Relaxed crystal structures

Na2Pt3Pb5 (Cmc21), relaxed in r2SCAN:
{"group": "Cmc2_1", "cell": {"a": 4.599, "b": 27.893, "c": 7.471}, "sites": [["Na", "4a", 0, 0.0222, 0], ["Na", "4a", 0, 0.3325, 0.0408], ["Pt", "4a", 0, 0.1037, 0.7486], ["Pt", "4a", 0, 0.2788, 0.5317], ["Pt", "4a", 0, 0.45, 0.7894], ["Pb", "4a", 0, 0.0977, 0.3729], ["Pb", "4a", 0, 0.2035, 0.8079], ["Pb", "4a", 0, 0.2081, 0.2507], ["Pb", "4a", 0, 0.3805, 0.4989], ["Pb", "4a", 0, 0.4555, 0.1689]]}

Nb6PtPb (Pm-3), relaxed in r2SCAN:
{"group": "Pm-3", "cell": {"a": 5.259}, "sites": [["Pt", "1a", 0, 0, 0], ["Pb", "1b", 0.5, 0.5, 0.5], ["Nb", "6f", 0.2403, 0, 0.5]]}

Ti6PtPb (Pm-3), relaxed in r2SCAN:
{"group": "Pm-3", "cell": {"a": 5.142}, "sites": [["Pt", "1a", 0, 0, 0], ["Pb", "1b", 0.5, 0.5, 0.5], ["Ti", "6f", 0.2381, 0, 0.5]]}

Ti6PtPb (Pm-3), relaxed in PBEsol:
{"group": "Pm-3", "cell": {"a": 5.096}, "sites": [["Pt", "1a", 0, 0, 0], ["Pb", "1b", 0.5, 0.5, 0.5], ["Ti", "6f", 0.2382, 0, 0.5]]}

Zr6PtPb (Pm-3), relaxed in r2SCAN:
{"group": "Pm-3", "cell": {"a": 5.552}, "sites": [["Pt", "1a", 0, 0, 0], ["Pb", "1b", 0.5, 0.5, 0.5], ["Zr", "6f", 0.2404, 0, 0.5]]}

Ti6PtPb (F4132), relaxed in r2SCAN:
{"group": "F4_132", "cell": {"a": 10.308}, "sites": [["Pt", "8a", 0, 0, 0], ["Pb", "8b", 0.5, 0.5, 0.5], ["Ti", "48g", 0.125, 0.0084, 0.2416]]}

Nb6PtPb (F4132), relaxed in r2SCAN:
{"group": "F4_132", "cell": {"a": 10.514}, "sites": [["Pt", "8a", 0, 0, 0], ["Pb", "8b", 0.5, 0.5, 0.5], ["Nb", "48g", 0.125, 0.0033, 0.2467]]}

Zr6PtPb (F4132), relaxed in r2SCAN:
{"group": "F4_132", "cell": {"a": 11.123}, "sites": [["Pt", "8a", 0, 0, 0], ["Pb", "8b", 0.5, 0.5, 0.5], ["Zr", "48g", 0.125, 0.0068, 0.2432]]}

NaLa6Pb (P4/mmm), relaxed in PBEsol:
{"group": "P4/mmm", "cell": {"a": 5.011, "c": 10.336}, "sites": [["Pb", "1a", 0, 0, 0], ["Na", "1b", 0, 0, 0.5], ["La", "1c", 0.5, 0.5, 0], ["La", "1d", 0.5, 0.5, 0.5], ["La", "4i", 0, 0.5, 0.2364]]}

Ti6PtPb (P-4m2), relaxed in r2SCAN:
{"group": "P-4m2", "cell": {"a": 5.157, "c": 10.307}, "sites": [["Pt", "2g", 0, 0.5, 0.8756], ["Pb", "2g", 0, 0.5, 0.3756], ["Ti", "1a", 0, 0, 0], ["Ti", "1d", 0, 0, 0.5], ["Ti", "2e", 0, 0, 0.242], ["Ti", "4k", 0.2544, 0.5, 0.1143], ["Ti", "4k", 0.2419, 0.5, 0.6401]]}

Zr5PtPb2 (I4/mcm), relaxed in r2SCAN:
{"group": "I4/mcm", "cell": {"a": 11.388, "c": 5.484}, "sites": [["Pt", "4a", 0, 0, 0.25], ["Zr", "4b", 0, 0.5, 0.25], ["Pb", "8h", 0.1637, 0.6637, 0], ["Zr", "16k", 0.076, 0.208, 0]]}

Zr6Pt2Pb (I4/mcm), relaxed in PBEsol:
{"group": "I4/mcm", "cell": {"a": 6.659, "c": 17.026}, "sites": [["Pb", "4a", 0, 0, 0.25], ["Pt", "8f", 0, 0, 0.0783], ["Zr", "8h", 0.1576, 0.6576, 0], ["Zr", "16l", 0.1538, 0.6538, 0.3435]]}

Zr5Pt2Pb (Cmcm), relaxed in r2SCAN:
{"group": "Cmcm", "cell": {"a": 14.479, "b": 8.441, "c": 5.548}, "sites": [["Zr", "8e", 0.3236, 0, 0], ["Zr", "4c", 0, 0.2219, 0.25], ["Zr", "8g", 0.1261, 0.8787, 0.25], ["Pb", "4c", 0, 0.6053, 0.25], ["Pt", "8g", 0.3083, 0.6926, 0.25]]}

NaPt3P (P4/nmm), relaxed in PBEsol:
{"group": "P4/nmm", "origin": 1, "cell": {"a": 5.554, "c": 5.422}, "sites": [["Na", "2a", 0, 0, 0], ["Pt", "4e", 0.25, 0.25, 0.5], ["Pt", "2c", 0, 0.5, 0.1428], ["P", "2c", 0, 0.5, 0.7428]]}

Ti6PtPb (Pmna), relaxed in r2SCAN:
{"group": "Pmna", "cell": {"a": 5.155, "b": 7.357, "c": 7.237}, "sites": [["Pt", "2a", 0, 0, 0], ["Pb", "2c", 0.5, 0.5, 0], ["Ti", "4g", 0.25, 0.7706, 0.25], ["Ti", "4h", 0, 0.1154, 0.3688], ["Ti", "4h", 0, 0.3578, 0.1162]]}

Hf6PtPb (Pm-3), relaxed in r2SCAN:
{"group": "Pm-3", "cell": {"a": 5.496}, "sites": [["Pt", "1a", 0, 0, 0], ["Pb", "1b", 0.5, 0.5, 0.5], ["Hf", "6f", 0.2425, 0, 0.5]]}
